Relaxed structures from a DFT study of an adlayer of CH2CHCHCH2 on Ru(0001)

They can include metastable forms and reference structures, such as a clean host or a free molecule. Learned potentials proposed many of the starting structures, and made any amorphous part.

A slab (C12H18Ru64), relaxed in rev-vdW-DF2 with the first 32 atoms held:
94
Lattice="10.8425 0 0 -5.4212 9.3898 0 0 0 25" pbc="T T F"
Ru 0 1.565 6
Ru 2.711 1.565 6
Ru 5.421 1.565 6
Ru 8.132 1.565 6
Ru -1.355 3.912 6
Ru 1.355 3.912 6
Ru 4.066 3.912 6
Ru 6.777 3.912 6
Ru -2.711 6.26 6
Ru 0 6.26 6
Ru 2.711 6.26 6
Ru 5.421 6.26 6
Ru -4.066 8.607 6
Ru -1.355 8.607 6
Ru 1.355 8.607 6
Ru 4.066 8.607 6
Ru 1.355 0.783 8.138
Ru 4.066 0.783 8.138
Ru 6.777 0.783 8.138
Ru 9.487 0.783 8.138
Ru 0 3.13 8.138
Ru 2.711 3.13 8.138
Ru 5.421 3.13 8.138
Ru 8.132 3.13 8.138
Ru -1.355 5.477 8.138
Ru 1.355 5.477 8.138
Ru 4.066 5.477 8.138
Ru 6.777 5.477 8.138
Ru -2.711 7.825 8.138
Ru 0 7.825 8.138
Ru 2.711 7.825 8.138
Ru 5.421 7.825 8.138
Ru 8.143 1.541 10.244
Ru 2.699 1.568 10.225
Ru 5.439 6.264 10.223
Ru -0.015 1.559 10.282
Ru 5.421 1.562 10.265
Ru -1.351 3.905 10.263
Ru 1.356 3.902 10.291
Ru 4.067 3.904 10.272
Ru 6.772 3.909 10.266
Ru 2.714 6.244 10.257
Ru -2.71 6.26 10.278
Ru 0.007 6.256 10.278
Ru -4.052 8.603 10.293
Ru -1.345 8.608 10.251
Ru 1.367 8.595 10.291
Ru 4.06 8.589 10.302
Ru 1.343 0.774 12.327
Ru 6.76 0.797 12.314
Ru 9.506 0.753 12.327
Ru 2.725 3.109 12.319
Ru 5.429 3.103 12.328
Ru -1.347 5.483 12.295
Ru 1.329 5.476 12.332
Ru 6.767 5.484 12.302
Ru -0.022 7.805 12.318
Ru 5.421 7.822 12.328
Ru 4.058 0.787 12.391
Ru 8.114 3.146 12.367
Ru 0.004 3.156 12.39
Ru 4.074 5.461 12.392
Ru -2.702 7.768 12.449
Ru 2.662 7.837 12.445
C 2.778 1.288 14.163
C 6.865 2.372 14.179
C 5.065 6.244 14.23
H 1.755 0.83 14.335
H 6.879 1.275 14.415
H 9.406 1.332 14.432
C 9.389 2.447 14.357
C 2.568 6.585 14.425
H 5.197 7.344 14.398
C -1.627 8.372 14.448
C 3.914 0.436 14.478
C 8.107 3.082 14.489
C 3.739 5.718 14.481
H 2.799 2.307 14.591
H 5.952 2.828 14.613
C -0.2 3.133 14.564
H 1.604 6.07 14.611
C -2.845 7.644 14.613
H -0.686 7.827 14.648
C 2.593 8.007 14.611
H 5.912 5.691 14.663
H 4.748 0.856 15.05
H 0.597 2.552 15.033
H 8.06 4.049 15.001
H -0.283 4.15 14.971
H 3.632 4.763 15.005
H -2.756 6.613 14.971
H -3.708 8.181 15.016
H 1.67 8.471 14.971
H 3.498 8.45 15.038

A slab (C12H18Ru64), relaxed in rev-vdW-DF2 with the first 32 atoms held:
94
Lattice="10.8425 0 0 -5.4212 9.3898 0 0 0 25" pbc="T T F"
Ru 0 1.565 6
Ru 2.711 1.565 6
Ru 5.421 1.565 6
Ru 8.132 1.565 6
Ru -1.355 3.912 6
Ru 1.355 3.912 6
Ru 4.066 3.912 6
Ru 6.777 3.912 6
Ru -2.711 6.26 6
Ru 0 6.26 6
Ru 2.711 6.26 6
Ru 5.421 6.26 6
Ru -4.066 8.607 6
Ru -1.355 8.607 6
Ru 1.355 8.607 6
Ru 4.066 8.607 6
Ru 1.355 0.783 8.138
Ru 4.066 0.783 8.138
Ru 6.777 0.783 8.138
Ru 9.487 0.783 8.138
Ru 0 3.13 8.138
Ru 2.711 3.13 8.138
Ru 5.421 3.13 8.138
Ru 8.132 3.13 8.138
Ru -1.355 5.477 8.138
Ru 1.355 5.477 8.138
Ru 4.066 5.477 8.138
Ru 6.777 5.477 8.138
Ru -2.711 7.825 8.138
Ru 0 7.825 8.138
Ru 2.711 7.825 8.138
Ru 5.421 7.825 8.138
Ru 0.007 1.548 10.254
Ru 2.706 1.566 10.257
Ru 5.436 1.568 10.264
Ru 8.129 1.556 10.281
Ru -1.357 3.914 10.267
Ru 1.366 3.914 10.255
Ru 4.07 3.918 10.28
Ru 6.782 3.909 10.294
Ru 0.009 6.247 10.275
Ru 5.427 6.247 10.265
Ru -2.694 6.252 10.279
Ru 2.723 6.264 10.273
Ru -4.049 8.612 10.256
Ru -1.347 8.599 10.257
Ru 1.352 8.606 10.272
Ru 4.065 8.602 10.257
Ru 1.356 0.783 12.296
Ru 9.504 0.773 12.306
Ru 2.702 3.114 12.311
Ru 5.423 3.141 12.335
Ru 8.128 3.124 12.339
Ru 1.351 5.475 12.313
Ru 6.787 5.472 12.333
Ru -2.712 7.84 12.307
Ru 0.01 7.831 12.314
Ru 2.717 7.814 12.312
Ru 4.047 0.803 12.38
Ru 6.803 0.755 12.42
Ru -0.006 3.093 12.383
Ru -1.337 5.515 12.425
Ru 4.033 5.467 12.423
Ru 5.461 7.831 12.387
C 4.196 2.108 14.209
C -1.218 2.601 14.206
C 6.491 7.054 14.221
C 5.662 0.061 14.44
H 5.102 2.752 14.381
H 8.612 3.067 14.375
C -0.176 4.895 14.436
H 6.597 5.948 14.392
C 3.986 6.804 14.442
C 4.358 0.696 14.491
C -0.076 3.447 14.489
C 5.186 7.62 14.494
C 6.914 0.741 14.584
H 9.646 1.586 14.637
H 3.304 2.595 14.637
H 0.77 5.438 14.624
C 3.956 5.381 14.587
C -1.39 5.639 14.587
H 3.039 7.347 14.626
H -3.485 7.585 14.648
H 0.241 8.36 14.625
H 7.755 0.141 14.946
H 3.017 4.947 14.945
H -1.29 6.668 14.948
H 3.549 0.156 14.993
H 6.894 1.754 14.999
H 0.791 3.017 15
H 4.845 4.897 15.006
H -2.256 5.115 15.005
H 5.118 8.591 14.994

A slab (C16H24Ru64), relaxed in rev-vdW-DF2 with the first 32 atoms held:
104
Lattice="10.8425 0 0 -5.4212 9.3898 0 0 0 25" pbc="T T F"
Ru 0 1.565 6
Ru 2.711 1.565 6
Ru 5.421 1.565 6
Ru 8.132 1.565 6
Ru -1.355 3.912 6
Ru 1.355 3.912 6
Ru 4.066 3.912 6
Ru 6.777 3.912 6
Ru -2.711 6.26 6
Ru 0 6.26 6
Ru 2.711 6.26 6
Ru 5.421 6.26 6
Ru -4.066 8.607 6
Ru -1.355 8.607 6
Ru 1.355 8.607 6
Ru 4.066 8.607 6
Ru 1.355 0.783 8.138
Ru 4.066 0.783 8.138
Ru 6.777 0.783 8.138
Ru 9.487 0.783 8.138
Ru 0 3.13 8.138
Ru 2.711 3.13 8.138
Ru 5.421 3.13 8.138
Ru 8.132 3.13 8.138
Ru -1.355 5.477 8.138
Ru 1.355 5.477 8.138
Ru 4.066 5.477 8.138
Ru 6.777 5.477 8.138
Ru -2.711 7.825 8.138
Ru 0 7.825 8.138
Ru 2.711 7.825 8.138
Ru 5.421 7.825 8.138
Ru 8.141 1.568 10.238
Ru 2.721 6.252 10.241
Ru 0.013 1.559 10.256
Ru 2.705 1.578 10.262
Ru 5.434 1.553 10.258
Ru -1.34 3.92 10.276
Ru 1.353 3.922 10.253
Ru 4.078 3.892 10.3
Ru 6.773 3.91 10.265
Ru -2.706 6.26 10.258
Ru 0.001 6.256 10.26
Ru 5.416 6.254 10.277
Ru -4.082 8.602 10.28
Ru -1.348 8.598 10.268
Ru 1.361 8.605 10.3
Ru 4.068 8.601 10.258
Ru 1.411 0.769 12.329
Ru 4.057 0.813 12.281
Ru 9.515 0.775 12.291
Ru 8.141 3.124 12.268
Ru 1.359 5.5 12.288
Ru 4.045 5.479 12.312
Ru 6.779 5.473 12.29
Ru -2.7 7.842 12.286
Ru 6.801 0.797 12.39
Ru 0.001 3.115 12.372
Ru 2.678 3.122 12.377
Ru 5.417 3.164 12.446
Ru -1.396 5.428 12.436
Ru 2.722 7.808 12.408
Ru -0.011 7.865 12.412
Ru 5.471 7.816 12.471
C 8.027 1.687 14.084
H 8.229 2.779 14.202
C 2.899 6.508 14.196
H 3.69 5.722 14.347
C -1.268 7.312 14.279
H -2.292 7.761 14.337
C 2.182 1.006 14.351
C -2.421 5.174 14.413
H 8.869 1.133 14.518
C 6.73 1.263 14.508
C 5.577 2.134 14.507
C 2.429 2.465 14.464
C -0.036 2.878 14.529
C 1.312 3.345 14.522
H 7.503 5.762 14.532
C -1.205 5.9 14.519
C 3.283 7.867 14.498
C 4.684 8.26 14.528
H 3.084 0.427 14.609
C 5.584 3.56 14.58
H 1.954 6.168 14.639
C 5.775 7.347 14.591
C -0.184 8.171 14.559
H 4.661 1.632 14.823
H -0.156 1.837 14.836
H 1.508 4.367 14.847
H 6.496 4.045 14.913
H 5.567 6.311 14.872
H -0.462 9.171 14.873
H 4.884 9.277 14.878
H 1.371 0.616 14.993
H 3.303 2.819 15.012
H -0.758 3.532 15.011
H 4.689 4.029 14.995
H 8.375 4.232 14.951
H -4.144 7.737 15.025
H 6.684 0.382 15.141
H -0.341 5.503 15.057
H 0.659 7.747 15.115
H 2.591 8.482 15.076

A slab (C16H24Ru64), relaxed in rev-vdW-DF2 with the first 32 atoms held:
104
Lattice="10.8425 0 0 -5.4212 9.3898 0 0 0 25" pbc="T T F"
Ru 0 1.565 6
Ru 2.711 1.565 6
Ru 5.421 1.565 6
Ru 8.132 1.565 6
Ru -1.355 3.912 6
Ru 1.355 3.912 6
Ru 4.066 3.912 6
Ru 6.777 3.912 6
Ru -2.711 6.26 6
Ru 0 6.26 6
Ru 2.711 6.26 6
Ru 5.421 6.26 6
Ru -4.066 8.607 6
Ru -1.355 8.607 6
Ru 1.355 8.607 6
Ru 4.066 8.607 6
Ru 1.355 0.783 8.138
Ru 4.066 0.783 8.138
Ru 6.777 0.783 8.138
Ru 9.487 0.783 8.138
Ru 0 3.13 8.138
Ru 2.711 3.13 8.138
Ru 5.421 3.13 8.138
Ru 8.132 3.13 8.138
Ru -1.355 5.477 8.138
Ru 1.355 5.477 8.138
Ru 4.066 5.477 8.138
Ru 6.777 5.477 8.138
Ru -2.711 7.825 8.138
Ru 0 7.825 8.138
Ru 2.711 7.825 8.138
Ru 5.421 7.825 8.138
Ru 6.774 3.91 10.247
Ru 0.008 6.262 10.247
Ru -4.065 8.614 10.232
Ru 8.136 1.542 10.274
Ru 0.002 1.556 10.272
Ru 2.735 1.556 10.273
Ru 5.43 1.552 10.266
Ru -1.337 3.904 10.263
Ru 1.368 3.897 10.262
Ru 4.077 3.917 10.263
Ru 5.429 6.248 10.255
Ru -2.691 6.263 10.273
Ru 2.734 6.255 10.265
Ru -1.332 8.599 10.267
Ru 1.371 8.607 10.275
Ru 4.053 8.616 10.287
Ru 1.39 0.766 12.284
Ru 2.719 3.112 12.309
Ru 8.137 3.126 12.281
Ru 5.481 3.158 12.339
Ru -1.38 5.421 12.342
Ru 1.317 5.492 12.297
Ru 6.803 5.487 12.338
Ru 0.039 7.731 12.348
Ru 5.441 7.832 12.286
Ru 4.069 0.783 12.383
Ru 6.758 0.82 12.392
Ru 9.517 0.764 12.425
Ru 0.051 3.118 12.382
Ru 4.055 5.445 12.369
Ru -2.7 7.829 12.37
Ru 2.739 7.802 12.394
C -4.007 8.278 14.132
C 1.314 2.544 14.25
C 0.939 6.726 14.205
H 5.809 7.821 14.227
H 1.096 5.608 14.32
C 6.052 2.889 14.412
C -2.07 5.14 14.38
C -3.305 5.918 14.369
C -2.982 7.341 14.437
C 5.314 0.521 14.536
C 3.949 0.927 14.544
H 1.539 1.515 14.534
C 6.394 1.456 14.493
C -1.147 2.104 14.513
C -0.026 3.004 14.52
C 3.794 5.541 14.511
C 2.137 7.49 14.541
C 9.739 0.687 14.586
H 2.117 3.211 14.604
C 3.431 6.941 14.611
H -3.964 9.236 14.644
H 8.724 2.54 14.743
H 6.859 3.538 14.761
H -2.203 4.14 14.775
H 0.043 6.934 14.806
H 0.108 8.889 14.836
H 3.753 1.953 14.857
H 3.019 4.845 14.857
H -1.245 5.628 14.931
H 3.262 0.213 14.991
H 8.848 0.223 15.002
H 10.649 0.248 14.981
H 7.296 1.162 15.038
H 5.134 3.176 14.951
H -0.16 3.982 14.977
H 4.757 5.308 14.977
H 6.69 5.578 14.993
H 4.188 7.619 15.001
H 1.992 8.461 15.016
H -2.129 7.646 15.059

A slab (C16H24Ru64), relaxed in rev-vdW-DF2 with the first 32 atoms held:
104
Lattice="10.8425 0 0 -5.4212 9.3898 0 0 0 25" pbc="T T F"
Ru 0 1.565 6
Ru 2.711 1.565 6
Ru 5.421 1.565 6
Ru 8.132 1.565 6
Ru -1.355 3.912 6
Ru 1.355 3.912 6
Ru 4.066 3.912 6
Ru 6.777 3.912 6
Ru -2.711 6.26 6
Ru 0 6.26 6
Ru 2.711 6.26 6
Ru 5.421 6.26 6
Ru -4.066 8.607 6
Ru -1.355 8.607 6
Ru 1.355 8.607 6
Ru 4.066 8.607 6
Ru 1.355 0.783 8.138
Ru 4.066 0.783 8.138
Ru 6.777 0.783 8.138
Ru 9.487 0.783 8.138
Ru 0 3.13 8.138
Ru 2.711 3.13 8.138
Ru 5.421 3.13 8.138
Ru 8.132 3.13 8.138
Ru -1.355 5.477 8.138
Ru 1.355 5.477 8.138
Ru 4.066 5.477 8.138
Ru 6.777 5.477 8.138
Ru -2.711 7.825 8.138
Ru 0 7.825 8.138
Ru 2.711 7.825 8.138
Ru 5.421 7.825 8.138
Ru 2.721 1.568 10.246
Ru -1.345 3.915 10.246
Ru 5.431 6.263 10.246
Ru 1.365 8.61 10.246
Ru -0.012 1.561 10.265
Ru 5.419 1.554 10.276
Ru 8.129 1.551 10.262
Ru 1.353 3.901 10.276
Ru 4.064 3.898 10.262
Ru 6.764 3.909 10.265
Ru -2.713 6.249 10.275
Ru -0.002 6.246 10.262
Ru 2.698 6.256 10.265
Ru -4.068 8.593 10.262
Ru -1.368 8.604 10.265
Ru 4.064 8.596 10.276
Ru 1.362 0.798 12.284
Ru 8.139 3.146 12.284
Ru 4.073 5.493 12.284
Ru 0.007 7.841 12.285
Ru 4.099 0.73 12.372
Ru 6.79 0.793 12.357
Ru 9.435 0.772 12.363
Ru 0.033 3.078 12.372
Ru 2.724 3.14 12.358
Ru 5.369 3.119 12.363
Ru 6.809 5.425 12.372
Ru -1.342 5.488 12.357
Ru 1.303 5.467 12.363
Ru -2.763 7.814 12.363
Ru 2.743 7.773 12.372
Ru 5.434 7.835 12.358
C 9.335 2.258 14.247
C 5.268 4.606 14.247
C 1.203 6.953 14.247
C -2.863 9.3 14.248
H 1.86 0.791 14.255
H 8.635 3.139 14.255
H 4.569 5.486 14.254
H 0.503 7.833 14.255
C 3.939 0.256 14.492
C 7.221 0.968 14.454
C 8.695 1.005 14.466
C -0.127 2.602 14.491
C 3.155 3.316 14.454
C 4.629 3.353 14.466
C 6.649 4.95 14.491
C -0.911 5.663 14.454
C 0.563 5.7 14.466
C 2.583 7.297 14.491
C -3.502 8.047 14.466
C 5.866 8.011 14.454
H 6.792 1.911 14.81
H 2.725 4.259 14.811
H -1.34 6.606 14.811
H 5.437 8.954 14.812
H 0.462 1.772 14.891
H 7.238 4.121 14.893
H 3.172 6.468 14.892
H -0.892 8.818 14.895
H 6.78 0.139 15.019
H 9.253 0.262 15.042
H 2.713 2.487 15.018
H 5.186 2.611 15.043
H -1.354 4.834 15.018
H 1.12 4.958 15.044
H 5.423 7.183 15.018
H -2.945 7.305 15.043
H 4.117 1.167 15.059
H 0.053 3.512 15.061
H 6.829 5.861 15.058
H 2.763 8.207 15.059

A slab (C16H24Ru64), relaxed in rev-vdW-DF2 with the first 32 atoms held:
104
Lattice="10.8425 0 0 -5.4212 9.3898 0 0 0 25" pbc="T T F"
Ru 0 1.565 6
Ru 2.711 1.565 6
Ru 5.421 1.565 6
Ru 8.132 1.565 6
Ru -1.355 3.912 6
Ru 1.355 3.912 6
Ru 4.066 3.912 6
Ru 6.777 3.912 6
Ru -2.711 6.26 6
Ru 0 6.26 6
Ru 2.711 6.26 6
Ru 5.421 6.26 6
Ru -4.066 8.607 6
Ru -1.355 8.607 6
Ru 1.355 8.607 6
Ru 4.066 8.607 6
Ru 1.355 0.783 8.138
Ru 4.066 0.783 8.138
Ru 6.777 0.783 8.138
Ru 9.487 0.783 8.138
Ru 0 3.13 8.138
Ru 2.711 3.13 8.138
Ru 5.421 3.13 8.138
Ru 8.132 3.13 8.138
Ru -1.355 5.477 8.138
Ru 1.355 5.477 8.138
Ru 4.066 5.477 8.138
Ru 6.777 5.477 8.138
Ru -2.711 7.825 8.138
Ru 0 7.825 8.138
Ru 2.711 7.825 8.138
Ru 5.421 7.825 8.138
Ru 0.009 1.572 10.254
Ru 2.712 1.567 10.256
Ru 5.427 1.553 10.261
Ru 8.158 1.566 10.257
Ru -1.346 3.902 10.256
Ru 1.379 3.914 10.275
Ru 4.063 3.912 10.268
Ru 6.794 3.906 10.255
Ru -2.698 6.252 10.264
Ru 0.012 6.27 10.256
Ru 2.718 6.261 10.283
Ru 5.428 6.258 10.266
Ru -4.05 8.601 10.276
Ru -1.351 8.598 10.259
Ru 1.354 8.605 10.271
Ru 4.063 8.601 10.275
Ru 1.38 0.792 12.288
Ru 4.104 0.796 12.331
Ru 6.792 0.786 12.297
Ru 5.438 3.107 12.29
Ru 8.145 3.116 12.343
Ru -1.337 5.482 12.287
Ru 1.348 5.495 12.322
Ru 5.434 7.835 12.303
Ru 9.538 0.754 12.4
Ru 2.736 3.131 12.426
Ru 0.014 3.165 12.376
Ru 6.812 5.402 12.355
Ru 4.113 5.523 12.369
Ru -2.737 7.808 12.392
Ru 2.666 7.8 12.423
Ru -0.045 7.872 12.381
C 0.157 4.482 14.19
C 5.79 4.576 14.223
H 5.394 3.515 14.251
C 4.983 9.332 14.285
C 4.523 0.529 14.432
H 1.017 5.176 14.385
C 4.807 5.611 14.443
H 5.082 8.236 14.395
C 2.494 9.057 14.4
C 9.1 0.488 14.495
C 1.713 2.532 14.47
C 0.378 3.081 14.476
C 7.91 3.363 14.461
C 7.187 4.634 14.473
C -1.692 7.556 14.508
C -3.053 7.967 14.537
C -0.583 8.474 14.473
H 6.973 0.198 14.589
C 2.859 3.345 14.584
H -0.758 4.903 14.622
C 2.548 7.641 14.576
H 1.82 1.476 14.724
H 0.385 0.452 14.777
H 5.341 1.164 14.801
H 7.285 2.532 14.83
H -1.463 6.532 14.8
H 5.28 6.532 14.798
H 2.667 4.361 14.919
H 1.654 7.119 14.916
H -3.781 7.259 14.93
H -3.248 8.989 14.859
H 3.614 0.805 14.986
H 8.995 1.431 15.021
H -0.381 2.523 15.018
H 3.754 2.895 15.011
H 8.847 3.402 15.019
H 7.588 5.478 15.038
H 3.451 7.262 15.04
H 3.974 5.356 15.098
H 0.273 8.152 15.07

A slab (C20H30Ru64), relaxed in rev-vdW-DF2 with the first 32 atoms held:
114
Lattice="10.8425 0 0 -5.4212 9.3898 0 0 0 25" pbc="T T F"
Ru 0 1.565 6
Ru 2.711 1.565 6
Ru 5.421 1.565 6
Ru 8.132 1.565 6
Ru -1.355 3.912 6
Ru 1.355 3.912 6
Ru 4.066 3.912 6
Ru 6.777 3.912 6
Ru -2.711 6.26 6
Ru 0 6.26 6
Ru 2.711 6.26 6
Ru 5.421 6.26 6
Ru -4.066 8.607 6
Ru -1.355 8.607 6
Ru 1.355 8.607 6
Ru 4.066 8.607 6
Ru 1.355 0.783 8.138
Ru 4.066 0.783 8.138
Ru 6.777 0.783 8.138
Ru 9.487 0.783 8.138
Ru 0 3.13 8.138
Ru 2.711 3.13 8.138
Ru 5.421 3.13 8.138
Ru 8.132 3.13 8.138
Ru -1.355 5.477 8.138
Ru 1.355 5.477 8.138
Ru 4.066 5.477 8.138
Ru 6.777 5.477 8.138
Ru -2.711 7.825 8.138
Ru 0 7.825 8.138
Ru 2.711 7.825 8.138
Ru 5.421 7.825 8.138
Ru 1.37 3.903 10.238
Ru -0.004 6.265 10.248
Ru 2.74 1.548 10.289
Ru 0.02 1.57 10.261
Ru 5.407 1.566 10.278
Ru 8.158 1.555 10.262
Ru -1.36 3.901 10.255
Ru 4.084 3.892 10.28
Ru 6.78 3.92 10.264
Ru -2.706 6.237 10.261
Ru 5.443 6.246 10.273
Ru 2.734 6.283 10.258
Ru -4.046 8.611 10.27
Ru -1.341 8.6 10.272
Ru 1.371 8.597 10.25
Ru 4.069 8.612 10.292
Ru 1.36 5.52 12.242
Ru 1.363 0.777 12.313
Ru 6.779 0.778 12.274
Ru 5.434 3.136 12.334
Ru 0.025 3.196 12.344
Ru -1.315 5.457 12.343
Ru 4.076 5.491 12.304
Ru -2.724 7.8 12.305
Ru 0.021 7.833 12.298
Ru 5.451 7.829 12.273
Ru 9.576 0.766 12.429
Ru 2.732 3.119 12.358
Ru 8.147 3.071 12.392
Ru 6.751 5.511 12.511
Ru 2.728 7.809 12.486
Ru 4.047 0.711 12.559
C 6.939 2.295 14.076
H 1.765 5.269 14.124
H 6.621 1.216 14.206
C 1.469 4.182 14.17
H 3.789 5.724 14.196
C 3.657 6.868 14.169
C -3.775 6.723 14.309
C -0.59 8.886 14.312
C 0.072 4.001 14.431
C -0.77 5.223 14.43
H -2.721 7.036 14.448
C -0.43 0.786 14.51
C 9.036 1.145 14.48
C 8.34 2.433 14.454
H 6.174 2.938 14.548
C 2.562 3.316 14.494
H 4.562 7.311 14.593
H -1.03 7.922 14.597
H 0.473 8.923 14.573
H 8.358 0.328 14.724
H 0.37 1.497 14.713
H 6.379 7.498 14.666
C 4.054 0.639 14.781
C 6.773 5.382 14.765
H -0.212 6.107 14.774
H 1.543 6.795 14.79
C 2.473 7.357 14.834
H 3.473 3.768 14.9
H 7.621 4.716 14.861
H 5.21 9.189 14.925
H 2.28 2.4 15.006
H 4.629 1.506 15.129
H -0.195 3.19 15.112
H 8.654 3.236 15.122
H -1.651 5.133 15.074
H -3.123 8.864 15.336
C 2.909 0.328 15.635
C 5.756 5.121 15.778
H 4.948 5.846 15.898
C 2.574 8.141 16.053
H 3.564 8.532 16.315
H 6.594 3.364 16.676
C 5.793 4.106 16.667
H 0.558 7.959 16.747
C 2.601 0.951 16.788
C 1.564 8.344 16.926
H 3.183 1.8 17.154
H 1.758 0.624 17.399
H 5.026 4.014 17.437
H 1.725 8.891 17.855

A slab (C20H30Ru64), relaxed in rev-vdW-DF2 with the first 32 atoms held:
114
Lattice="10.8425 0 0 -5.4212 9.3898 0 0 0 25" pbc="T T F"
Ru 0 1.565 6
Ru 2.711 1.565 6
Ru 5.421 1.565 6
Ru 8.132 1.565 6
Ru -1.355 3.912 6
Ru 1.355 3.912 6
Ru 4.066 3.912 6
Ru 6.777 3.912 6
Ru -2.711 6.26 6
Ru 0 6.26 6
Ru 2.711 6.26 6
Ru 5.421 6.26 6
Ru -4.066 8.607 6
Ru -1.355 8.607 6
Ru 1.355 8.607 6
Ru 4.066 8.607 6
Ru 1.355 0.783 8.138
Ru 4.066 0.783 8.138
Ru 6.777 0.783 8.138
Ru 9.487 0.783 8.138
Ru 0 3.13 8.138
Ru 2.711 3.13 8.138
Ru 5.421 3.13 8.138
Ru 8.132 3.13 8.138
Ru -1.355 5.477 8.138
Ru 1.355 5.477 8.138
Ru 4.066 5.477 8.138
Ru 6.777 5.477 8.138
Ru -2.711 7.825 8.138
Ru 0 7.825 8.138
Ru 2.711 7.825 8.138
Ru 5.421 7.825 8.138
Ru 1.365 3.903 10.234
Ru 1.363 8.589 10.244
Ru 0.011 1.562 10.253
Ru 2.728 1.564 10.288
Ru 5.412 1.569 10.251
Ru 8.162 1.561 10.257
Ru -1.368 3.904 10.257
Ru 4.076 3.895 10.277
Ru 6.782 3.922 10.264
Ru -2.711 6.237 10.279
Ru 5.453 6.24 10.281
Ru -0.01 6.28 10.273
Ru 2.719 6.282 10.258
Ru -4.065 8.6 10.262
Ru -1.34 8.603 10.285
Ru 4.058 8.607 10.299
Ru 6.767 0.77 12.244
Ru 1.372 0.771 12.298
Ru 5.429 3.141 12.317
Ru 0.004 3.163 12.327
Ru 1.356 5.506 12.266
Ru 4.072 5.492 12.299
Ru -2.717 7.806 12.29
Ru 5.441 7.819 12.278
Ru 9.562 0.732 12.438
Ru 4.033 0.781 12.428
Ru 8.142 3.043 12.412
Ru 2.724 3.155 12.377
Ru -1.339 5.426 12.364
Ru 0.009 7.819 12.382
Ru 2.732 7.777 12.401
Ru 6.762 5.527 12.595
H 6.563 1.139 14.025
C 6.92 2.233 13.99
C 1.397 4.157 14.127
H 1.557 5.297 14.106
H 4.01 5.723 14.103
C 2.8 0.233 14.214
C 3.745 6.869 14.188
C 0.031 3.817 14.408
C -0.908 4.953 14.435
H 4.699 7.379 14.393
C 10.291 0.634 14.541
H 1.933 0.834 14.523
C 8.905 0.916 14.491
C 8.282 2.239 14.477
H 6.123 2.82 14.487
C 2.559 3.419 14.522
H -2.786 8.579 14.506
C 7.088 6.458 14.553
C -0.236 7.924 14.582
H 8.223 0.086 14.708
C 4.077 0.767 14.676
H -2.694 6.639 14.734
H -1.199 7.428 14.678
H 0.156 1.416 14.789
H 3.415 3.974 14.907
C 6.652 5.137 14.875
H -0.442 5.82 14.902
H 6.465 7.287 14.906
H 5.188 9.05 14.91
C -0.262 9.298 14.912
H 7.443 4.401 14.955
H -1.816 4.731 14.996
H 0.58 7.375 15.043
H 4.138 1.772 15.088
H 2.336 2.536 15.128
H -0.126 3.006 15.124
H 8.629 2.987 15.192
C 2.868 7.002 15.302
H 2.031 6.307 15.388
H 6.021 0.309 15.454
C 5.581 4.877 15.828
H 4.811 5.639 15.961
C 3.064 7.819 16.451
H 3.968 8.433 16.499
H 6.319 3.047 16.665
C 5.548 3.821 16.668
H 4.759 3.728 17.415
H 1.283 7.274 17.512
C 2.207 7.858 17.507
H 2.418 8.466 18.386
